Relaxed structures: In0.4375Ga0.5625As/Al0.1875Ga0.8125As0.3125P0.6875 on GaAs(001)

Each layer is strained to the substrate's lattice, and an alloy is one quasirandom cell.

Bulk Al0.1875Ga0.8125As0.3125P0.6875, strained in its (001) plane (3 Al, 5 As, 13 Ga and 11 P atoms), relaxed in r2SCAN+rVV10:
32
Lattice="7.9917 0 0 0 7.9917 0 0 0 10.7456" pbc="T T T"
Ga 3.991 0.044 0.718
Ga -0.001 3.998 0.688
Ga 3.998 3.952 0.73
Al 0.005 7.99 0.676
P 1.985 0 2.01
P 6.006 0.002 2.013
P 1.987 3.994 2.014
P 6.007 3.992 2.016
Ga 1.95 1.998 3.311
Ga 6.042 2.004 3.323
Ga 1.998 5.992 3.333
Ga 5.993 5.985 3.341
P 0.007 2.006 4.668
As 3.989 2.004 4.669
P 0.007 5.985 4.663
P 3.988 5.986 4.664
Al 0.005 0.004 5.956
Ga 0.042 3.991 5.994
Ga 3.951 4.039 6.04
Ga 3.993 7.946 6.012
As 1.98 0 7.392
As 6.013 0.001 7.387
P 1.983 3.998 7.385
As 6.006 3.996 7.384
Al 1.946 5.948 8.743
Ga 1.997 2.045 8.765
Ga 5.994 2.003 8.806
Ga 6.044 5.991 8.781
P 0.008 2.008 10.112
P 3.988 2.007 10.11
P 0.009 5.986 10.117
As 3.988 5.985 10.108

A superlattice of the two layers (4 Al, 30 As, 34 Ga, 10 In and 18 P atoms), relaxed in r2SCAN:
96
Lattice="7.9917 0 0 0 7.9917 0 0 0 34.1937" pbc="T T T"
In 7.967 4.019 0.757
Ga 4.017 4.058 0.769
Ga 4.017 7.931 0.807
In 7.97 7.966 0.765
As 2.096 4.089 2.239
As 5.891 4.004 2.322
As 2.08 7.898 2.275
As 5.911 7.987 2.356
In 2.044 2.014 3.783
Ga 5.934 2.016 3.761
Ga 2.045 5.977 3.757
Ga 5.953 5.979 3.76
As 0 5.916 5.118
As 7.876 2.092 5.223
As 4.002 5.991 5.239
As 4.103 1.993 5.358
Ga 4.025 4.029 6.705
Ga 7.946 4.039 6.689
Ga 4.038 7.952 6.712
In 7.956 7.965 6.719
As 1.999 3.998 8.056
As 2.111 0.004 8.16
As 5.973 4.098 8.179
As 5.884 7.893 8.281
In 2.078 2.031 9.76
In 5.934 2.026 9.766
In 2.063 5.966 9.755
Ga 5.932 5.969 9.753
As 7.887 5.985 11.16
As 0.011 2.001 11.288
As 4.105 5.968 11.393
As 4.006 2.013 11.521
In 7.952 7.945 12.842
Ga 4.039 4.029 12.9
In 7.951 4.037 12.857
Ga 4.039 7.95 12.869
As 2.083 4.111 14.334
As 2.087 7.872 14.317
As 5.908 7.988 14.45
As 5.91 3.997 14.466
In 2.017 1.992 15.818
Ga 5.954 1.995 15.877
Ga 2.041 5.995 15.86
Ga 5.957 5.995 15.877
As 0.005 6.006 17.245
As 7.904 1.988 17.341
As 3.996 5.996 17.335
As 4.064 1.994 17.402
Ga 7.978 4.027 18.703
Al 7.974 7.964 18.723
Ga 4.006 4.01 18.768
Ga 4.009 7.976 18.778
P 1.979 4.007 20.038
P 1.98 7.977 20.043
P 6.01 4.024 20.069
P 6.009 7.961 20.091
Ga 1.952 2 21.341
Ga 6.04 2.01 21.362
Ga 1.991 5.989 21.391
Ga 5.999 5.979 21.435
P 0.01 2.007 22.71
As 3.987 2.005 22.718
P 0.015 5.983 22.741
P 3.98 5.983 22.734
Al 0.008 0.01 24.021
Ga 0.046 3.984 24.061
Ga 3.947 4.035 24.11
Ga 3.99 7.948 24.078
As 1.977 0.002 25.464
As 6.016 0.002 25.455
P 1.98 3.995 25.459
As 6.009 3.994 25.453
Ga 1.992 2.046 26.843
Al 1.941 5.948 26.82
Ga 6 2.003 26.881
Ga 6.052 5.99 26.858
P 0.012 2.008 28.206
P 3.987 2.008 28.173
P 0.013 5.984 28.214
As 3.987 5.983 28.177
Al 0.012 0 29.526
Ga 3.987 0.048 29.526
Ga 3.997 3.947 29.546
Ga 0.002 3.995 29.547
P 5.985 0.011 30.826
P 2.01 0.004 30.857
P 2.012 3.99 30.87
P 5.983 3.985 30.856
Ga 1.985 1.994 32.183
Ga 6.009 1.991 32.17
Ga 2.04 5.997 32.191
Ga 5.957 6.001 32.153
P 7.976 5.997 33.398
P 7.988 1.993 33.457
As 4.002 1.99 33.615
P 4.021 6.004 33.572
